Relaxed structures: amorphous Si51.5Al40.5Y8 oxide

A learned potential made each cell by melting and quenching, and set its density. DFT then relaxed only the atoms.

A cell of the glass (Al12O51Si15Y2), relaxed in r2SCAN:
80
Lattice="10.308 0 0 0 10.308 0 0 0 10.308" pbc="T T T"
Si 9.419 0.842 0
O 9.993 4.739 0.069
O 5.274 3.085 0.249
Al 9.806 6.443 0.309
O 0.983 7.378 0.289
O 6.982 8.093 0.368
O 0.064 9.882 0.386
O 7.911 0.591 0.453
O 10.175 2.182 0.48
O 3.38 1.224 0.577
Al 3.346 3.014 0.742
O 6.563 5.512 0.822
Al 3.045 6.346 0.97
Si 5.56 4.399 1.295
O 3.976 4.783 1.259
Al 7.242 6.91 1.632
O 9.005 6.722 1.847
O 3.912 7.499 1.973
O 1.805 5.595 2.222
O 2.84 2.933 2.546
O 5.886 3.828 2.746
O 6.387 7.218 3.062
O 8.278 2.732 3.244
Si 2.185 4.301 3.193
Si 4.904 7.807 3.202
Y 3.672 0.856 3.349
O 5.142 9.436 3.425
Y 10.246 6.337 3.612
Si 6.767 2.913 3.742
O 0.679 3.94 3.718
O 2.427 9.508 3.727
O 5.903 1.524 3.823
O 8.065 9.851 4.033
O 0.051 1.036 4.089
Al 9.8 2.681 4.068
Al 6.425 10.203 4.427
O 3.041 4.855 4.483
O 4.37 7.201 4.627
O 0.052 8.715 4.584
O 8.825 5.34 4.672
Si 9.476 10.139 4.693
Si 1.686 8.758 4.904
O 1.85 7.106 5.032
O 6.821 3.644 5.209
Si 3.282 6.25 5.308
O 3.648 1.213 5.711
O 9.291 2.983 5.826
Si 8.213 4.323 5.75
O 6.085 10.218 6.102
O 9.346 0.168 6.308
O 2.021 9.478 6.316
Si 2.492 0.664 6.745
Al 5.067 0.975 6.914
O 3.555 6.067 6.874
O 1.314 1.657 7.017
Al 9.942 1.996 7.229
O 8.126 4.995 7.164
Al 9.168 9.628 7.844
O 5.767 2.046 8.038
O 3.555 0.554 8.056
Si 4.377 6.014 8.326
O 5.701 6.929 8.263
O 10.082 3.416 8.392
O 4.917 4.47 8.428
O 0.223 8.7 8.399
O 7.653 9.058 8.499
O 9.39 0.921 8.636
Al 8.688 4.665 8.772
Si 5.911 3.321 8.974
Al 7.158 7.395 9.006
O 7.426 3.63 9.326
O 8.618 6.433 9.278
O 3.396 6.393 9.545
Si 3.671 0.122 9.721
Si 0.97 8.822 9.823
O 2.506 9.318 9.788
O 5.183 9.98 9.825
Si 0.472 3.409 9.904
O 2.048 3.488 10
Al 6.861 9.733 10.042

A cell of the glass (Al12O51Si15Y2), relaxed in r2SCAN:
80
Lattice="10.308 0 0 0 10.308 0 0 0 10.308" pbc="T T T"
O 3.706 3.098 0.07
Si 9.333 1.631 0.429
O 8.774 8.835 0.369
Y 3.705 5.364 0.925
Si 3.744 1.677 1.056
O 8.645 5.4 1.18
O 3.69 8.602 1.194
O 8.023 1.298 1.264
O 0.357 1.454 1.269
O 1.628 7.023 1.344
Al 7.084 4.632 1.417
Y 9.622 7.268 1.52
O 5.193 1.635 1.653
O 5.582 5.33 2.076
Si 2.365 8.295 2.104
O 2.649 1.593 2.254
Al 6.732 1.724 2.348
O 1.346 9.557 2.305
Si 1.181 0.877 2.521
O 7.302 3.4 2.692
O 3.23 5.029 3.195
O 2.882 7.835 3.525
O 9.301 7.088 3.633
Al 4.919 5.424 3.707
O 0.375 1.212 3.873
O 6.325 1.603 4.162
Al 7.034 3.227 4.441
O 4.684 9.535 4.399
O 1.364 3.587 4.48
Si 2.283 4.875 4.587
O 5.008 6.887 4.616
O 1.198 6.065 4.747
Si 3.987 8.137 4.691
O 5.714 4.313 4.828
Si 10.181 6.947 4.929
Al 0.173 2.517 5.009
Al 4.961 0.731 5.183
O 8.709 3.545 5.227
O 0.4 8.391 5.479
O 3.294 1.361 5.606
O 3.358 4.897 5.776
O 3.075 8.108 6.058
O 9.267 6.169 6.222
Al 4.991 4.958 6.437
Si 8.548 4.642 6.541
Si 1.598 8.535 6.585
O 5.807 0.536 6.655
O 0.614 1.968 6.692
Si 2.222 1.286 6.806
O 6.972 4.667 6.917
O 1.782 10.056 7.135
O 5.213 6.458 7.452
O 7.889 1.866 7.556
O 9.486 4.049 7.705
O 1.061 7.422 7.673
Si 6.586 0.981 7.961
Al 9.484 6.992 8.028
O 9.085 8.666 8.037
O 2.874 2.127 8.058
Al 9.484 2.276 8.118
O 4.77 4.096 8.069
Al 6.447 5.256 8.682
O 8.07 6.079 8.667
Si 4.212 2.737 8.754
Si 4.473 6.997 8.779
O 5.484 1.78 8.883
O 4.33 8.607 8.937
O 7.072 10.078 8.938
O 9.48 0.709 9.332
O 3.029 6.329 9.281
Si 8.567 9.542 9.261
Al 1.49 7.18 9.416
O 0.002 6.238 9.586
O 1.816 8.865 9.744
Al 8.907 4.842 9.758
O 9.513 3.047 9.893
O 5.39 6.235 9.895
O 7.064 4.183 9.999
Si 3.327 9.279 10.041
O 3.46 0.555 10.238

A cell of the glass (Al11O51Si15Y3), relaxed in r2SCAN:
80
Lattice="10.3461 0 0 0 10.3461 0 0 0 10.3461" pbc="T T T"
O 5.926 2.806 0.075
O 10.288 0.156 0.158
Al 1.792 0.665 0.173
Si 0.286 8.863 0.154
O 1.919 9.153 0.229
Al 6.881 1.344 0.274
Si 3.258 5.772 0.366
O 7.472 4.758 0.537
O 4.736 5.147 0.54
O 6.991 9.838 0.649
O 2.153 4.668 0.85
Si 5.996 4.23 0.908
Al 3.581 8.708 0.928
O 3.416 0.59 1.009
O 1.143 2.207 0.992
O 3.095 7.075 1.237
O 10.203 8.293 1.603
Si 1.876 3.445 1.792
Y 9.408 2.099 2.009
O 7.206 1.629 2.138
Si 3.51 1.231 2.518
O 3.193 2.833 2.466
O 5.851 3.845 2.514
O 4.577 8.935 2.488
O 9.231 0.103 2.859
O 0.715 3.835 2.88
Y 6.979 9.739 2.877
O 5.028 1.225 3.138
Si 9.868 8.944 3.054
Si 6.164 2.425 3.187
O 2.414 0.508 3.398
O 8.525 8.15 3.574
O 8.805 3.672 3.837
Si 4.583 8.212 3.938
O 4.612 6.619 3.973
O 0.661 8.863 4.148
Si 10.233 4.355 4.22
O 10.039 5.91 4.56
O 6.043 8.735 4.573
O 6.746 2.516 4.651
Al 1.968 9.842 4.708
O 7.29 5.853 4.856
Al 8.663 6.964 4.904
O 3.382 8.713 4.986
Al 7.524 4.047 5.165
Al 5.581 6.082 5.292
O 0.498 3.518 5.494
O 5.532 4.431 5.836
O 1.706 0.398 6.145
O 8.278 7.995 6.382
Al 6.527 8.63 6.457
O 2.711 6.353 6.578
O 5.263 7.361 6.56
Al 3.521 7.857 6.645
O 6.011 10.278 6.649
O 8.624 4.243 6.661
Si 10.209 3.783 6.976
Si 5.173 4.03 7.379
Si 2.465 0.248 7.541
O 5.954 2.551 7.531
Si 5.425 1.018 7.636
O 3.834 1.136 7.621
O 3.562 4.045 7.586
O 0.92 4.795 7.705
Si 2.483 5.288 7.748
O 2.922 9.053 7.722
O 9.08 0.017 7.901
Al 8.805 8.699 8.033
O 9.883 2.711 8.136
O 6.064 4.93 8.332
O 7.051 8.533 8.516
O 1.543 0.88 8.76
Al 9.819 1.13 8.947
Y 7.763 3.832 8.949
O 5.982 0.539 9.142
O 2.843 6 9.157
O 9.939 8.108 9.266
Si 6.184 9.283 9.659
O 4.804 8.638 10.024
O 8.504 1.918 10.149

A cell of the glass (Al12O51Si15Y2), relaxed in r2SCAN:
80
Lattice="10.308 0 0 0 10.308 0 0 0 10.308" pbc="T T T"
Si 5.655 2.345 0.143
O 6.997 5.482 0.285
O 0.595 9.495 0.3
O 4.97 9.261 0.355
Al 3.735 0.191 0.551
O 8.965 3.593 0.613
O 4.29 1.796 0.735
O 9.432 6.912 0.857
Si 10.215 2.627 0.997
Si 7.593 4.295 1.179
O 6.49 3.129 1.31
Al 3.142 6.564 1.549
O 6.997 7.944 1.5
O 1.045 3.499 1.7
Si 5.537 8.614 1.74
Si 1.308 9.16 1.702
O 2.609 10.076 1.794
O 9.825 1.367 1.889
O 1.662 7.557 2.013
Al 8.223 6.896 2.109
O 4.504 7.459 2.148
O 2.849 5.173 2.519
O 8.005 5.119 2.6
O 5.789 9.873 2.786
Si 1.603 4.326 3.006
O 0.268 9.228 2.991
Al 9.739 0.468 3.402
O 0.359 5.409 3.423
Al 0.628 7.304 3.565
O 8.963 7.275 3.769
O 8.088 0.265 4.119
Al 9.093 4.798 4.118
Si 6.465 0.049 4.171
O 1.795 3.399 4.28
O 8.804 3.206 4.629
O 0.304 1.062 4.817
O 5.842 1.404 4.852
O 1.638 7.319 4.984
O 6.037 9.22 5.247
Al 1.688 2.04 5.334
O 3.241 1.302 5.445
Al 8.504 7.291 5.531
O 4.28 7.268 5.639
O 8.917 5.584 5.765
Si 4.671 1.7 5.952
Y 8.944 1.79 6.088
Si 2.712 7.467 6.165
Si 5.578 8.029 6.219
O 6.953 7.204 6.4
O 9.448 8.39 6.445
O 4.805 3.23 6.54
O 2.674 8.924 6.869
O 1.26 2.406 7.069
O 4.951 0.703 7.323
O 7.046 2.385 7.371
Al 8.515 4.947 7.372
O 2.59 6.333 7.37
O 7.848 10.238 7.365
O 6.729 4.932 7.636
Si 5.923 3.531 7.689
Si 9.135 9.308 7.71
O 9.449 3.519 7.772
O 5.227 8.46 7.805
Al 3.822 9.675 7.886
O 0.017 0.036 8.003
Al 6.597 0.845 8.122
Si 0.655 3.211 8.312
O 8.785 6.074 8.67
O 1.418 4.517 8.856
Si 2.058 6.044 8.873
Y 6.654 6.869 9.056
O 0.833 7.105 9.102
O 8.722 8.439 9.064
O 2.863 0.083 9.231
O 5.326 3.367 9.18
Al 1.068 0.28 9.35
Si 9.629 7.131 9.603
O 0.556 2.137 9.719
O 6.54 1.149 9.795
O 3.101 6.271 10.082

A cell of the glass (Al12O51Si15Y2), relaxed in r2SCAN:
80
Lattice="10.308 0 0 0 10.308 0 0 0 10.308" pbc="T T T"
Si 1.238 2.549 0.172
O 2.815 2.94 0.16
O 3.073 8.599 0.314
O 0.251 8.48 0.583
Y 5.164 6.836 0.686
O 5.789 0.974 0.847
O 4.81 4.441 0.786
Si 1.733 7.788 0.77
O 0.319 3.66 0.896
O 8.119 9.763 1.035
O 1.195 1.168 1.079
Al 8.959 3.965 1.129
O 7.003 7.025 1.669
Al 7.264 0.986 1.771
O 8.105 2.583 1.882
Al 9.517 9.005 1.906
O 1.994 7.39 2.277
Si 4.541 4.293 2.436
O 8.451 4.975 2.607
O 4.1 5.852 2.618
Si 1.229 0.84 2.666
O 3.324 3.331 2.839
Si 7.867 6.493 2.909
O 0.058 10.068 2.972
O 5.877 3.84 3.147
O 9.188 7.588 3.145
O 2.676 0.218 3.178
Al 7.525 3.44 3.428
O 1.058 2.232 3.517
O 7.114 1.062 3.558
Al 3.016 6.891 3.628
Si 2.377 2.998 4.121
O 6.947 6.407 4.246
O 6.788 8.878 4.319
O 4.421 7.579 4.444
Si 6.527 0.111 4.734
Si 3.353 0.417 4.66
O 1.585 6.78 4.687
Al 10.28 7.489 4.68
O 4.926 0.216 4.785
O 2.14 4.32 4.948
Si 5.965 7.576 4.896
O 3.115 1.948 5.106
O 8.04 3.754 5.072
O 9.65 5.947 5.418
O 2.599 9.689 5.658
Al 1.099 5.353 5.824
Si 8.862 4.628 6.117
O 0.132 8.641 6.052
O 7.179 0.35 6.197
O 0.642 0.951 6.505
O 6.107 7.536 6.501
Si 1.239 9.8 6.525
O 10.276 3.881 6.56
Al 0.033 2.285 7.442
O 8.16 5.248 7.449
O 1.343 6.175 7.356
Si 7.882 0.573 7.641
O 8.657 1.944 7.663
Al 5.555 7.393 8.095
O 1.651 9.276 8.064
O 3.798 7.527 8.308
O 8.677 9.55 8.272
Y 10.294 7.755 8.356
Al 2.623 6.166 8.51
O 3.601 4.808 8.783
O 6.771 0.542 8.863
O 4.166 0.255 8.976
O 0.807 2.322 8.966
Si 7.729 5.692 8.972
O 6.112 5.937 8.984
Al 3.219 9.156 8.955
O 5.135 2.646 9.189
O 8.377 7.203 9.273
O 5.987 8.4 9.52
Si 5.387 1.086 9.591
Al 7.62 9.024 9.671
Si 4.064 3.678 9.809
O 1.59 6.689 9.852
O 8.204 4.648 10.057

A cell of the glass (Al12O51Si15Y2), relaxed in r2SCAN:
80
Lattice="10.308 0 0 0 10.308 0 0 0 10.308" pbc="T T T"
Al 7.256 3.213 0.009
O 1.165 6.468 0.025
O 9.586 8.286 0.12
O 8.82 2.287 0.385
Al 3.277 1.273 0.543
O 5.049 6.732 0.497
O 1.712 2.184 0.648
O 7.637 10.219 0.735
O 3.055 9.882 0.833
Si 0.185 7.339 1.015
Si 8.074 1.239 1.48
O 6.744 2.327 1.573
O 3.357 5.196 1.73
Si 4.361 6.395 1.913
O 1.179 8.293 1.873
Si 2.589 8.974 2.017
O 3.967 1.921 2.05
O 9.803 6.411 2.133
O 3.734 7.855 2.521
Y 2.419 3.471 2.575
O 8.993 1.143 2.765
O 0.082 3.701 2.771
Al 5.436 2.294 2.886
O 5.485 6.113 3.088
Al 10.294 5.348 3.393
O 2.517 9.679 3.526
Al 9.984 2.256 3.668
O 4.702 3.694 3.784
O 1.758 5.401 3.873
O 1.332 1.74 3.96
O 6.207 1.341 4.103
O 7.151 4.274 4.101
Si 5.669 4.94 4.173
Al 3.715 8.713 4.486
Al 1.658 0.314 4.858
O 9.391 5.255 4.907
O 5.237 9.381 4.871
O 9.027 2.628 5.164
Si 8.328 4.118 5.222
Si 2.32 6.087 5.21
O 3.637 7.088 5.19
Si 6.141 0.311 5.315
O 1.096 7.037 5.648
O 5.537 5.507 5.736
O 7.701 10.109 5.767
O 2.731 9.573 5.859
O 2.793 4.925 6.224
O 0.565 0.65 6.265
O 9.226 8.009 6.628
O 5.803 1.084 6.739
O 7.603 3.981 6.703
O 6.607 7.925 6.7
Al 5.075 7.151 6.803
Si 7.869 8.841 6.876
Si 0.312 7.33 7.03
Y 8.377 1.581 7.226
O 2.159 2.581 7.189
Al 6.022 4.583 7.191
O 4.597 3.511 7.523
Si 2.973 3.938 7.478
Si 2.661 9.099 7.461
Si 1.3 1.255 7.583
O 3.959 8.204 7.675
O 1.285 8.335 7.827
O 0.199 5.977 7.889
O 2.391 0.224 8.206
Al 5.274 1.909 8.213
O 5.582 5.963 8.215
O 8.095 9.744 8.243
O 0.056 1.663 8.556
O 6.886 2.464 8.754
O 2.423 4.728 8.765
Si 0.95 5.355 9.204
O 4.307 1.62 9.536
O 7.145 7.552 9.595
O 0.014 4.18 9.709
Si 6.205 6.297 9.764
Al 8.096 8.954 9.918
Al 0.214 2.545 10.145
O 6.862 4.872 10.192
